Relaxed structures from a DFT study of O on an outer site of S in free-standing monolayer TiS3

They can include metastable forms and reference structures, such as a clean host or a free molecule. Learned potentials proposed many of the starting structures, and made any amorphous part.

A slab (OS143Ti48, charge +1, net moment 3 μB), relaxed in r2SCAN+rVV10:
192
Lattice="20.407 0 0 0 20.027 0 0 0 22" pbc="T T F"
S 3.399 1.509 7.929
S 6.826 1.503 7.933
S 3.414 3.543 7.914
S 6.837 3.537 7.943
S 20.382 3.517 7.939
S 10.22 1.483 7.981
S 13.615 1.471 8.008
S 17.003 1.466 8.008
S 20.388 1.484 8.015
S 10.227 3.516 7.978
S 13.619 3.505 8.004
S 16.993 3.502 8.004
S 0.002 6.484 7.987
S 3.411 6.499 7.971
S 6.813 6.504 7.971
S 10.211 6.496 7.981
S 13.605 6.486 7.988
S 17.003 6.486 7.983
S 3.412 8.531 7.969
S 6.817 8.537 7.978
S 10.216 8.529 7.984
S 13.608 8.52 7.988
S 17 8.52 7.986
S 20.404 8.516 7.971
S 0 11.465 7.994
S 3.415 11.473 7.993
S 6.812 11.5 7.994
S 10.207 11.502 8.001
S 13.602 11.499 8.002
S 16.997 11.49 7.991
S 0.003 13.497 7.996
S 3.409 13.505 7.99
S 6.809 13.533 8.001
S 10.209 13.535 8.004
S 13.607 13.532 8.007
S 17.006 13.524 8.011
S 3.408 16.454 7.995
S 6.789 16.494 8.005
S 10.201 16.5 8.007
S 13.614 16.502 8.033
S 16.997 16.514 8.038
S 3.415 18.487 7.955
S 6.789 18.525 8.006
S 10.196 18.532 8.008
S 13.61 18.535 8.035
S 20.396 18.483 8.029
S 20.366 16.45 8.073
S 16.995 18.549 8.068
Ti 1.724 2.546 9.417
Ti 5.132 2.526 9.418
Ti 8.516 2.509 9.465
Ti 11.907 2.497 9.494
Ti 15.301 2.488 9.516
Ti 18.676 2.503 9.486
Ti 1.711 7.513 9.467
Ti 5.114 7.514 9.47
Ti 8.513 7.514 9.477
Ti 11.908 7.506 9.487
Ti 15.303 7.501 9.488
Ti 18.702 7.504 9.479
Ti 1.712 12.476 9.488
Ti 5.112 12.502 9.495
Ti 8.508 12.516 9.5
Ti 11.905 12.515 9.503
Ti 15.302 12.505 9.503
Ti 18.702 12.48 9.495
Ti 1.746 17.46 9.456
Ti 5.101 17.513 9.508
Ti 8.496 17.516 9.504
Ti 11.894 17.517 9.515
Ti 18.659 17.519 9.541
Ti 15.293 17.518 9.554
S 1.768 19.977 10.236
S 5.135 0.026 10.321
S 8.491 0.003 10.383
S 15.301 -0.002 10.438
S 1.717 5.034 10.359
S 5.119 5.015 10.354
S 8.517 5.008 10.371
S 11.909 5.001 10.389
S 15.303 4.996 10.397
S 18.691 5.027 10.383
S 1.711 9.99 10.384
S 5.114 10.003 10.388
S 8.511 10.013 10.392
S 11.906 10.009 10.395
S 15.301 10.001 10.393
S 18.702 9.986 10.388
S 1.722 14.948 10.406
S 5.102 15.015 10.41
S 8.504 15.021 10.407
S 11.904 15.018 10.414
S 15.305 15.01 10.428
S 18.692 14.95 10.428
S 11.881 20.024 10.403
S 18.781 19.976 10.505
S 3.428 2.539 11.177
S 6.799 2.512 11.216
S 10.196 2.502 11.249
S -0.001 2.707 11.222
S 0.009 7.502 11.243
S 3.413 7.499 11.238
S 6.813 7.509 11.24
S 10.207 7.508 11.249
S 13.598 2.499 11.272
S 17.022 2.49 11.28
S 13.604 7.502 11.255
S 17.001 7.499 11.253
S 0.006 12.444 11.26
S 3.415 12.485 11.261
S 6.808 12.513 11.264
S 10.205 12.515 11.268
S 13.603 12.508 11.271
S 17 12.483 11.269
S 0.001 17.181 11.31
S 6.779 17.533 11.272
S 10.187 17.525 11.276
S 13.588 17.52 11.296
S 17.019 17.508 11.335
S 3.343 17.551 11.296
Ti 0.423 0.557 12.028
Ti 6.779 0.01 12.128
Ti 3.416 0.112 12.071
Ti 3.416 5.007 12.129
Ti 6.811 5.01 12.129
Ti 10.206 5.006 12.148
Ti 10.175 0.001 12.161
Ti 13.571 0.013 12.172
Ti 13.604 5.003 12.161
Ti 17.007 5.008 12.162
Ti 0.014 5.059 12.163
Ti 0.005 9.97 12.155
Ti 3.41 9.985 12.155
Ti 6.81 10.006 12.157
Ti 10.208 10.009 12.16
Ti 13.605 10.002 12.162
Ti 17.004 9.985 12.16
Ti 0.009 14.832 12.216
Ti 3.41 14.969 12.183
Ti 6.805 15.02 12.172
Ti 10.202 15.021 12.176
Ti 13.6 15.01 12.187
Ti 17 14.959 12.2
Ti 17.004 20.025 12.211
S 0.191 18.364 12.941
O 1.914 0.667 13.033
S 8.492 1.027 13.641
S 5.106 1.066 13.613
S 1.719 3.918 13.58
S 5.106 4 13.638
S 8.497 3.989 13.638
S 5.118 6.031 13.616
S 8.505 6.022 13.64
S 1.71 8.922 13.616
S 5.103 11.02 13.645
S 4.908 19.07 13.633
S 18.837 0.944 13.68
S 11.892 1.022 13.672
S 15.321 1.014 13.703
S 11.896 3.989 13.655
S 15.303 3.984 13.657
S 18.715 4 13.657
S 1.734 5.951 13.709
S 11.903 6.022 13.653
S 15.309 6.017 13.663
S 18.712 6.033 13.662
S 5.112 8.987 13.665
S 8.508 8.989 13.656
S 11.902 8.988 13.66
S 15.3 8.976 13.659
S 18.706 8.958 13.656
S 1.702 10.954 13.687
S 8.506 11.023 13.659
S 11.909 11.021 13.662
S 15.313 11.009 13.661
S 18.715 10.989 13.652
S 1.766 13.873 13.681
S 18.673 13.901 13.725
S 5.128 14 13.687
S 8.502 14.003 13.669
S 11.888 13.997 13.676
S 15.274 13.975 13.692
S 1.688 15.909 13.708
S 18.729 15.931 13.69
S 5.099 16.033 13.664
S 8.506 16.037 13.676
S 11.91 16.03 13.685
S 15.324 16.008 13.694
S 8.404 19.023 13.659
S 11.825 19.017 13.669
S 15.173 19.017 13.681
S 18.282 19.074 14.086

A slab (OS143Ti48), relaxed in HSE06:
192
Lattice="20.373 0 0 0 20.0266 0 0 0 22" pbc="T T F"
S 3.403 1.489 8.13
S 20.366 1.489 8.13
S 3.403 3.515 8.145
S 20.366 3.515 8.146
S 3.409 16.484 8.14
S 20.36 16.484 8.14
S 3.408 18.509 8.125
S 20.362 18.509 8.124
S 6.799 1.483 8.166
S 10.189 1.48 8.183
S 13.58 1.48 8.183
S 16.97 1.482 8.166
S 6.801 3.508 8.168
S 10.19 3.505 8.183
S 13.579 3.505 8.183
S 16.969 3.507 8.168
S 0.001 6.49 8.187
S 3.394 6.49 8.187
S 6.786 6.488 8.189
S 10.185 6.488 8.186
S 13.584 6.488 8.186
S 16.982 6.488 8.189
S 0.001 8.514 8.192
S 3.395 8.514 8.192
S 6.787 8.513 8.191
S 10.185 8.513 8.187
S 13.583 8.513 8.187
S 16.982 8.513 8.19
S 0 11.486 8.191
S 3.396 11.487 8.191
S 6.789 11.492 8.189
S 10.186 11.494 8.188
S 13.582 11.494 8.188
S 16.979 11.492 8.188
S 0.001 13.511 8.183
S 3.395 13.511 8.184
S 6.787 13.517 8.188
S 10.185 13.519 8.185
S 13.584 13.519 8.185
S 16.982 13.517 8.188
S 6.804 16.5 8.166
S 10.191 16.503 8.184
S 13.577 16.503 8.184
S 16.965 16.5 8.166
S 6.8 18.525 8.166
S 10.19 18.528 8.181
S 13.58 18.528 8.181
S 16.969 18.525 8.166
Ti 1.698 2.493 9.613
Ti 5.091 2.491 9.638
Ti 18.678 2.491 9.639
Ti 1.698 17.504 9.603
Ti 5.093 17.512 9.638
Ti 18.675 17.512 9.637
Ti 8.488 2.492 9.664
Ti 11.884 2.492 9.671
Ti 15.281 2.492 9.665
Ti 1.698 7.498 9.677
Ti 5.088 7.497 9.679
Ti 8.486 7.499 9.673
Ti 11.884 7.5 9.672
Ti 15.282 7.499 9.673
Ti 18.68 7.497 9.678
Ti 1.698 12.504 9.673
Ti 5.09 12.506 9.676
Ti 8.487 12.507 9.673
Ti 11.884 12.508 9.672
Ti 15.281 12.507 9.673
Ti 18.679 12.506 9.676
Ti 8.489 17.516 9.664
Ti 11.884 17.518 9.672
Ti 15.279 17.516 9.664
S 1.698 4.986 10.548
S 1.698 15.01 10.543
S 1.698 19.981 10.451
S 5.08 20.024 10.529
S 18.689 20.024 10.529
S 5.09 4.989 10.556
S 8.488 4.994 10.562
S 11.884 4.996 10.565
S 15.28 4.994 10.562
S 18.678 4.989 10.556
S 1.698 10.001 10.573
S 5.09 10.002 10.573
S 8.487 10.004 10.569
S 11.884 10.005 10.567
S 15.282 10.004 10.569
S 18.678 10.002 10.573
S 5.094 15.017 10.551
S 8.489 15.014 10.562
S 11.884 15.014 10.566
S 15.28 15.014 10.562
S 18.675 15.017 10.551
S 8.481 20.018 10.56
S 11.884 20.019 10.57
S 15.287 20.018 10.561
S 0.012 2.478 11.38
S 3.383 2.478 11.38
S 6.778 2.489 11.41
S 10.183 2.492 11.425
S 13.586 2.492 11.425
S 16.991 2.49 11.41
S 0.006 7.488 11.437
S 3.39 7.488 11.437
S 6.789 7.496 11.43
S 10.186 7.5 11.428
S 13.583 7.5 11.428
S 16.98 7.496 11.43
S 0.005 12.514 11.434
S 3.39 12.515 11.434
S 6.789 12.51 11.429
S 10.186 12.51 11.428
S 13.583 12.51 11.428
S 16.979 12.51 11.428
S 0.012 17.525 11.377
S 3.384 17.525 11.377
S 6.779 17.521 11.407
S 10.183 17.519 11.425
S 13.586 17.519 11.425
S 16.99 17.521 11.408
Ti 6.761 0.004 12.3
Ti 10.177 -0.002 12.321
Ti 13.592 -0.002 12.321
Ti 17.007 0.004 12.3
Ti 0.008 4.958 12.312
Ti 3.388 4.958 12.312
Ti 6.786 4.988 12.314
Ti 10.185 4.997 12.32
Ti 13.584 4.997 12.32
Ti 16.983 4.988 12.314
Ti 0.001 10.001 12.328
Ti 3.394 10.001 12.329
Ti 6.79 10.003 12.326
Ti 10.186 10.004 12.323
Ti 13.582 10.004 12.323
Ti 16.979 10.003 12.326
Ti 0.002 15.036 12.301
Ti 3.393 15.036 12.301
Ti 6.787 15.021 12.313
Ti 10.185 15.015 12.32
Ti 13.584 15.015 12.32
Ti 16.981 15.021 12.313
Ti 0.056 20.018 12.259
Ti 3.34 20.018 12.258
O 1.698 0.783 13.245
S 1.698 16.125 13.715
S 5.062 19.004 13.746
S 18.707 19.004 13.747
S 4.98 0.998 13.785
S 8.448 1.008 13.802
S 11.885 1.007 13.81
S 15.322 1.008 13.802
S 18.789 0.999 13.784
S 1.698 3.88 13.756
S 5.101 3.96 13.799
S 8.491 3.979 13.8
S 11.884 3.984 13.803
S 15.277 3.979 13.801
S 18.668 3.961 13.799
S 1.698 5.91 13.836
S 5.078 5.985 13.795
S 8.479 6.004 13.804
S 11.884 6.008 13.808
S 15.29 6.004 13.804
S 18.691 5.986 13.795
S 1.698 8.993 13.819
S 5.095 8.987 13.811
S 8.49 8.991 13.81
S 11.884 8.992 13.808
S 15.278 8.992 13.81
S 18.673 8.987 13.811
S 1.698 11.021 13.807
S 5.093 11.012 13.816
S 8.489 11.017 13.81
S 11.884 11.017 13.809
S 15.28 11.017 13.81
S 18.676 11.013 13.816
S 5.087 14.01 13.784
S 8.482 14.006 13.802
S 11.884 14.002 13.806
S 15.287 14.006 13.802
S 18.682 14.01 13.784
S 5.086 16.035 13.804
S 8.485 16.031 13.802
S 11.884 16.027 13.806
S 15.283 16.031 13.802
S 18.682 16.035 13.804
S 8.467 19.01 13.789
S 11.884 19.009 13.801
S 15.302 19.01 13.789
S 1.698 14.099 13.854
S 1.698 19.26 13.876

A slab (OS143Ti48, charge -1, net moment 1 μB), relaxed in r2SCAN+rVV10:
192
Lattice="20.407 0 0 0 20.027 0 0 0 22" pbc="T T F"
S 3.405 1.481 8.133
S 20.402 1.481 8.134
S 3.414 3.518 8.125
S 20.395 3.518 8.124
S 3.418 16.475 8.133
S 20.39 16.475 8.134
S 3.414 18.512 8.124
S 20.397 18.511 8.124
S 6.806 1.469 8.175
S 10.204 1.47 8.192
S 13.604 1.47 8.193
S 17.003 1.469 8.176
S 6.817 3.505 8.167
S 10.209 3.505 8.192
S 13.602 3.505 8.192
S 16.993 3.505 8.168
S 0 6.486 8.18
S 3.401 6.486 8.179
S 6.799 6.484 8.185
S 10.203 6.484 8.184
S 13.606 6.484 8.184
S 17.009 6.484 8.185
S -0.001 8.522 8.182
S 3.403 8.522 8.183
S 6.802 8.52 8.186
S 10.204 8.519 8.188
S 13.605 8.519 8.188
S 17.007 8.52 8.187
S -0.002 11.481 8.186
S 3.403 11.481 8.185
S 6.804 11.492 8.188
S 10.204 11.495 8.191
S 13.605 11.495 8.192
S 17.005 11.492 8.188
S 0.002 13.516 8.181
S 3.4 13.517 8.181
S 6.799 13.528 8.19
S 10.203 13.531 8.191
S 13.607 13.531 8.191
S 17.01 13.528 8.191
S 6.817 16.502 8.173
S 10.208 16.504 8.199
S 13.6 16.504 8.2
S 16.99 16.502 8.174
S 6.811 18.538 8.18
S 10.207 18.539 8.197
S 13.604 18.539 8.197
S 17 18.538 8.181
Ti 1.701 2.504 9.621
Ti 1.701 17.497 9.616
Ti 5.088 2.49 9.655
Ti 8.495 2.486 9.687
Ti 11.904 2.487 9.697
Ti 15.314 2.486 9.688
Ti 18.72 2.49 9.656
Ti 1.701 7.502 9.683
Ti 5.096 7.499 9.688
Ti 8.499 7.5 9.687
Ti 11.904 7.5 9.688
Ti 15.309 7.5 9.688
Ti 18.713 7.499 9.688
Ti 1.701 12.503 9.687
Ti 5.095 12.507 9.691
Ti 8.499 12.513 9.692
Ti 11.905 12.514 9.694
Ti 15.31 12.513 9.693
Ti 18.714 12.507 9.691
Ti 5.092 17.514 9.659
Ti 8.496 17.523 9.694
Ti 11.904 17.524 9.703
Ti 15.313 17.523 9.694
Ti 18.717 17.515 9.659
S 1.7 5 10.544
S 1.701 15.01 10.55
S 1.7 19.97 10.457
S 5.101 4.995 10.56
S 8.503 4.997 10.575
S 11.904 4.997 10.581
S 15.306 4.997 10.575
S 18.707 4.995 10.561
S 1.701 10.002 10.58
S 5.099 10.002 10.583
S 8.502 10.006 10.582
S 11.905 10.006 10.582
S 15.307 10.006 10.582
S 18.709 10.002 10.583
S 5.098 15.011 10.571
S 8.503 15.016 10.583
S 11.905 15.016 10.59
S 15.307 15.016 10.584
S 18.711 15.011 10.571
S 5.06 20.022 10.574
S 8.491 20.02 10.593
S 11.904 20.02 10.602
S 15.318 20.021 10.593
S 18.748 20.022 10.575
S 0.017 2.505 11.391
S 3.385 2.505 11.389
S 6.782 2.494 11.436
S 17.027 2.494 11.437
S 0.013 17.505 11.399
S 3.391 17.504 11.399
S 6.781 17.52 11.441
S 17.029 17.52 11.442
S 10.197 2.495 11.456
S 13.612 2.495 11.456
S 0.007 7.492 11.453
S 3.395 7.491 11.452
S 6.799 7.5 11.451
S 10.202 7.502 11.452
S 13.606 7.502 11.452
S 17.009 7.5 11.451
S 0.006 12.507 11.454
S 3.396 12.507 11.454
S 6.799 12.509 11.455
S 10.203 12.51 11.457
S 13.607 12.51 11.457
S 17.01 12.509 11.455
S 10.198 17.52 11.462
S 13.612 17.52 11.462
Ti 6.725 0.003 12.331
Ti 17.084 0.003 12.332
Ti 0.014 4.953 12.323
Ti 3.388 4.953 12.322
Ti 6.791 4.988 12.333
Ti 10.199 4.997 12.343
Ti 13.609 4.997 12.343
Ti 17.017 4.988 12.333
Ti 3.395 10.003 12.35
Ti 6.798 10.004 12.346
Ti 10.202 10.006 12.346
Ti 13.607 10.006 12.346
Ti 17.011 10.005 12.347
Ti 6.786 15.024 12.339
Ti 17.023 15.024 12.34
Ti 0.025 15.052 12.343
Ti 3.378 15.052 12.343
Ti 10.182 0.001 12.359
Ti 13.627 0.001 12.359
Ti 0.007 10.004 12.35
Ti 10.198 15.018 12.351
Ti 13.611 15.018 12.351
Ti 0.174 19.996 12.384
Ti 3.227 19.996 12.383
O 1.701 0.856 13.177
S 4.963 1.013 13.829
S 18.845 1.014 13.831
S 1.701 3.845 13.762
S 5.108 3.961 13.836
S 8.504 3.975 13.836
S 11.904 3.981 13.842
S 15.304 3.975 13.836
S 18.7 3.961 13.836
S 5.083 5.996 13.819
S 8.49 6.01 13.841
S 11.904 6.016 13.846
S 15.319 6.01 13.842
S 18.726 5.997 13.82
S 1.701 8.962 13.827
S 8.503 8.987 13.846
S 11.904 8.988 13.847
S 15.306 8.986 13.846
S 5.102 11.024 13.847
S 8.502 11.022 13.848
S 11.904 11.023 13.848
S 15.306 11.022 13.849
S 18.707 11.024 13.846
S 1.701 14.012 13.807
S 5.085 14.018 13.838
S 8.491 14.002 13.846
S 15.318 14.002 13.846
S 18.725 14.018 13.839
S 8.498 16.037 13.847
S 15.311 16.037 13.848
S 1.701 16.147 13.809
S 5.1 16.053 13.838
S 18.709 16.053 13.838
S 1.701 18.772 13.823
S 5.059 19.011 13.843
S 8.47 19.008 13.836
S 15.337 19.007 13.836
S 18.747 19.012 13.844
S 8.444 1.013 13.85
S 11.904 1.015 13.861
S 15.365 1.013 13.851
S 1.701 5.892 13.876
S 5.101 8.987 13.852
S 18.707 8.988 13.853
S 1.701 11.011 13.866
S 11.905 13.999 13.853
S 11.905 16.034 13.851
S 11.904 19.008 13.852

A slab (OS143Ti48, charge -1, net moment 1 μB), relaxed in r2SCAN+rVV10:
192
Lattice="20.407 0 0 0 20.027 0 0 0 22" pbc="T T F"
S 3.413 1.491 8.042
S 20.365 1.465 8.036
S 3.426 3.528 8.045
S 20.371 3.507 8.011
S 6.833 1.458 8.09
S 10.207 1.467 8.105
S 13.602 1.476 8.084
S 16.996 1.479 8.078
S 6.827 3.496 8.073
S 10.2 3.502 8.094
S 13.598 3.512 8.084
S 16.998 3.513 8.075
S 3.389 6.509 8.056
S 6.797 6.489 8.068
S 10.197 6.478 8.08
S 13.597 6.483 8.077
S 16.996 6.488 8.074
S 20.39 6.503 8.061
S 3.396 8.544 8.056
S 6.805 8.524 8.066
S 10.201 8.513 8.075
S 13.595 8.518 8.079
S 16.989 8.523 8.072
S 20.384 8.539 8.056
S -0.001 11.502 8.082
S 3.397 11.506 8.078
S 6.797 11.498 8.077
S 10.201 11.488 8.081
S 13.604 11.49 8.079
S 17.008 11.492 8.083
S 3.398 13.541 8.086
S 6.799 13.533 8.085
S 10.203 13.524 8.078
S 13.603 13.526 8.081
S 17.003 13.527 8.08
S 20.402 13.537 8.082
S 0.019 16.501 8.073
S 3.418 16.507 8.091
S 6.8 16.505 8.099
S 10.203 16.494 8.092
S 13.604 16.495 8.079
S 17.008 16.486 8.073
S 0.015 18.536 8.075
S 3.423 18.543 8.107
S 6.801 18.54 8.116
S 10.202 18.53 8.09
S 13.603 18.53 8.082
S 17.005 18.521 8.06
Ti 1.661 2.52 9.476
Ti 5.135 2.494 9.554
Ti 8.509 2.486 9.61
Ti 11.907 2.493 9.594
Ti 15.301 2.495 9.583
Ti 18.701 2.49 9.571
Ti 1.683 7.529 9.555
Ti 5.095 7.519 9.562
Ti 8.498 7.499 9.578
Ti 11.898 7.498 9.583
Ti 15.297 7.502 9.58
Ti 18.696 7.511 9.573
Ti 1.695 12.519 9.585
Ti 5.097 12.515 9.586
Ti 8.502 12.507 9.582
Ti 11.903 12.506 9.583
Ti 15.304 12.508 9.583
Ti 18.706 12.516 9.587
Ti 1.712 17.527 9.584
Ti 5.104 17.519 9.614
Ti 8.508 17.511 9.599
Ti 11.907 17.512 9.59
Ti 15.308 17.51 9.578
Ti 18.71 17.513 9.563
S 1.666 5.059 10.425
S 18.681 20.008 10.431
S 5.083 0.032 10.546
S 5.102 5.027 10.45
S 8.498 4.989 10.478
S 11.898 4.995 10.481
S 15.298 4.997 10.473
S 18.699 4.993 10.459
S 1.691 10.02 10.467
S 5.097 10.017 10.467
S 8.499 10 10.471
S 11.9 10.002 10.474
S 15.3 10.005 10.474
S 18.7 10.012 10.472
S 1.702 15.018 10.484
S 5.101 15.015 10.491
S 8.504 15.004 10.485
S 11.905 15.009 10.479
S 15.307 15.012 10.475
S 18.713 15.019 10.477
S 1.752 20.022 10.475
S 8.507 20.011 10.505
S 11.913 20.016 10.485
S 15.304 20.017 10.471
S 3.35 2.793 11.236
S 0.058 2.474 11.33
S 17.022 2.491 11.342
S 3.388 7.53 11.326
S 6.791 7.5 11.337
S 10.196 7.498 11.347
S 13.599 7.499 11.348
S 17.001 7.502 11.342
S 20.399 7.513 11.336
S 6.803 12.502 11.347
S 10.202 12.505 11.349
S 13.603 12.507 11.349
S 17.004 12.512 11.349
S 0.007 17.524 11.34
S 13.614 17.513 11.349
S 17.017 17.516 11.337
S 6.774 2.487 11.371
S 10.206 2.491 11.367
S 13.612 2.493 11.357
S -0.001 12.521 11.356
S 3.392 12.511 11.352
S 3.396 17.487 11.375
S 6.812 17.503 11.365
S 10.212 17.51 11.36
Ti 17.029 -0.001 12.221
Ti 6.79 4.999 12.237
Ti 10.196 4.993 12.247
Ti 13.601 4.995 12.244
Ti 17.004 4.992 12.231
Ti 20.402 5 12.22
Ti 3.378 5.09 12.222
Ti 3.394 10.013 12.233
Ti 6.796 10 12.235
Ti 10.198 10 12.239
Ti 13.6 10.002 12.24
Ti 17.001 10.006 12.239
Ti 20.401 10.013 12.237
Ti 10.206 15.004 12.248
Ti 13.608 15.011 12.243
Ti 17.011 15.018 12.24
Ti 0.016 19.964 12.176
Ti 13.625 20.024 12.244
Ti 0.007 15.034 12.256
Ti 3.393 15.015 12.265
Ti 6.801 14.995 12.254
Ti 6.806 19.982 12.282
Ti 10.222 20.012 12.254
O 3.108 1.731 12.361
Ti 3.42 19.848 12.418
S 8.548 1.007 13.74
S 15.368 1.008 13.75
S 18.834 0.995 13.708
S 1.714 3.942 13.657
S 5.055 3.936 13.65
S 15.301 3.977 13.742
S 18.707 3.975 13.733
S 8.5 6.021 13.732
S 11.903 6.014 13.746
S 15.308 6.012 13.739
S 18.698 6.011 13.722
S 5.09 8.947 13.693
S 1.699 8.991 13.732
S 8.491 8.987 13.747
S 11.898 8.983 13.742
S 15.302 8.986 13.742
S 18.705 8.989 13.74
S 1.693 11.029 13.74
S 8.5 11.022 13.732
S 11.898 11.018 13.743
S 15.299 11.021 13.743
S 18.699 11.024 13.744
S 5.093 13.916 13.689
S 11.909 13.988 13.746
S 15.31 13.996 13.742
S 18.705 14.002 13.739
S 8.509 16.026 13.74
S 15.31 16.031 13.746
S 1.699 16.104 13.73
S 11.92 18.996 13.748
S 15.307 19.002 13.728
S 18.677 18.999 13.717
S 11.943 1.004 13.759
S 8.472 3.986 13.758
S 11.892 3.979 13.751
S 1.659 5.979 13.783
S 5.103 5.969 13.796
S 5.1 10.98 13.781
S 8.502 13.991 13.765
S 1.694 14.057 13.789
S 5.111 15.944 13.834
S 11.909 16.023 13.75
S 18.707 16.038 13.756
S 5.168 18.791 13.757
S 8.527 19.001 13.789
S 1.618 19.451 13.799
S 5.204 0.782 13.989

A slab (OS143Ti48, charge -1, net moment 1 μB), relaxed in r2SCAN+rVV10:
192
Lattice="20.407 0 0 0 20.027 0 0 0 22" pbc="T T F"
S 3.394 1.511 7.867
S 6.825 1.502 7.88
S 10.219 1.488 7.933
S 3.404 3.548 7.856
S 6.834 3.54 7.885
S 10.225 3.524 7.932
S 20.368 3.513 7.883
S 3.41 6.503 7.915
S 6.816 6.505 7.921
S 10.215 6.5 7.935
S 13.608 6.49 7.948
S 17.001 6.494 7.937
S 20.404 6.485 7.94
S 3.41 8.537 7.918
S 6.818 8.54 7.925
S 10.218 8.535 7.939
S 13.609 8.526 7.946
S 16.997 8.53 7.945
S 20.401 8.52 7.918
S 3.416 11.474 7.933
S 6.821 11.497 7.94
S 20.404 11.471 7.948
S 0.007 13.506 7.945
S 3.414 13.508 7.938
S 6.815 13.532 7.946
S 3.411 16.458 7.913
S 6.799 16.493 7.943
S 3.417 18.495 7.904
S 6.792 18.528 7.947
S 13.615 1.471 7.98
S 16.992 1.468 7.973
S 20.375 1.477 7.975
S 13.62 3.506 7.967
S 16.983 3.506 7.979
S 10.219 11.504 7.954
S 13.612 11.507 7.964
S 17.002 11.506 7.951
S 10.217 13.539 7.956
S 13.616 13.543 7.967
S 17.011 13.542 7.973
S 10.209 16.501 7.959
S 13.624 16.51 7.998
S 17.006 16.535 8.02
S 20.35 16.463 8.03
S 10.2 18.536 7.955
S 13.618 18.545 7.999
S 20.391 18.499 7.985
S 17.005 18.571 8.059
Ti 1.716 2.542 9.365
Ti 5.124 2.529 9.361
Ti 8.511 2.513 9.418
Ti 1.708 7.516 9.419
Ti 5.113 7.516 9.421
Ti 8.514 7.518 9.433
Ti 11.91 7.511 9.449
Ti 18.7 7.51 9.438
Ti 1.715 12.48 9.439
Ti 5.115 12.499 9.442
Ti 1.742 17.458 9.392
Ti 5.097 17.507 9.445
Ti 11.905 2.503 9.455
Ti 15.303 2.486 9.496
Ti 18.67 2.501 9.457
Ti 15.305 7.507 9.452
Ti 8.513 12.517 9.452
Ti 11.913 12.521 9.465
Ti 15.31 12.519 9.472
Ti 18.708 12.495 9.459
Ti 8.497 17.519 9.451
Ti 11.899 17.524 9.473
Ti 15.302 17.533 9.531
Ti 18.674 17.551 9.536
S 1.754 19.988 10.2
S 5.114 0.026 10.267
S 8.473 0.005 10.322
S 11.858 0.002 10.349
S 1.711 5.04 10.3
S 5.115 5.019 10.293
S 8.512 5.012 10.316
S 11.908 5.008 10.341
S 18.688 5.031 10.335
S 1.709 9.993 10.332
S 5.114 10.003 10.331
S 8.513 10.016 10.338
S 11.911 10.015 10.347
S 15.307 10.011 10.349
S 18.705 9.995 10.341
S 1.727 14.938 10.341
S 5.106 15.011 10.343
S 8.508 15.022 10.348
S 15.296 0.001 10.42
S 15.305 5.001 10.355
S 11.912 15.023 10.366
S 15.317 15.023 10.391
S 18.707 14.977 10.391
S 18.778 19.989 10.498
S 3.427 2.544 11.112
S 6.787 2.515 11.163
S 10.185 2.509 11.204
S 13.59 2.508 11.237
S 20.401 2.707 11.157
S 0.009 7.506 11.196
S 3.411 7.501 11.188
S 6.81 7.512 11.193
S 10.205 7.512 11.208
S 13.606 7.508 11.219
S 17.006 7.506 11.214
S 0.012 12.455 11.215
S 3.419 12.482 11.208
S 6.809 12.513 11.214
S 10.207 12.519 11.225
S 13.609 12.517 11.236
S 17.011 12.499 11.234
S 3.353 17.533 11.216
S 6.773 17.531 11.213
S 10.181 17.526 11.227
S 17.024 2.494 11.261
S 0.047 17.22 11.267
S 13.584 17.525 11.26
S 17.018 17.521 11.316
Ti 3.38 0.104 12.017
Ti 6.76 0.005 12.064
Ti 10.161 0.003 12.1
Ti 13.562 0.018 12.118
Ti 0.428 0.567 12.072
Ti 3.409 5.005 12.066
Ti 6.805 5.01 12.071
Ti 10.201 5.009 12.097
Ti 13.603 5.006 12.117
Ti 17.009 5.002 12.121
Ti 0.011 5.051 12.107
Ti 0.007 9.978 12.105
Ti 3.411 9.987 12.099
Ti 6.81 10.007 12.101
Ti 10.209 10.013 12.109
Ti 13.609 10.01 12.117
Ti 17.009 9.996 12.114
Ti 3.41 14.971 12.116
Ti 6.806 15.021 12.108
Ti 10.206 15.026 12.122
Ti 13.609 15.022 12.144
Ti 0.022 14.86 12.165
Ti 17.018 14.993 12.167
Ti 17.014 20.008 12.255
S 0.478 18.382 12.867
O 1.949 0.819 12.995
S 1.722 3.909 13.522
S 8.482 1.026 13.581
S 11.875 1.024 13.623
S 5.11 1.056 13.556
S 5.098 3.994 13.578
S 8.488 3.989 13.587
S 11.889 3.991 13.612
S 15.297 3.983 13.615
S 18.716 3.991 13.619
S 5.112 6.028 13.562
S 8.498 6.025 13.588
S 11.899 6.027 13.608
S 15.311 6.018 13.623
S 18.717 6.03 13.608
S 1.712 8.921 13.563
S 5.112 8.986 13.612
S 8.508 8.992 13.608
S 11.904 8.992 13.615
S 15.305 8.983 13.616
S 18.712 8.97 13.616
S 1.708 10.955 13.643
S 5.105 11.022 13.595
S 8.505 11.027 13.61
S 11.909 11.028 13.617
S 15.316 11.018 13.621
S 18.72 11.004 13.607
S 1.777 13.87 13.619
S 5.129 14.002 13.626
S 8.501 14.007 13.615
S 11.89 14.003 13.63
S 5.108 16.038 13.6
S 8.509 16.043 13.619
S 11.914 16.039 13.64
S 18.755 15.984 13.647
S 8.364 19.023 13.606
S 11.765 19.021 13.622
S 4.863 19.063 13.583
S 18.929 0.889 13.676
S 15.282 1.009 13.695
S 1.731 5.946 13.653
S 18.692 13.943 13.679
S 15.287 13.99 13.65
S 1.707 15.915 13.654
S 15.332 16.026 13.662
S 15.06 19.022 13.674
S 18.082 19.125 14.144
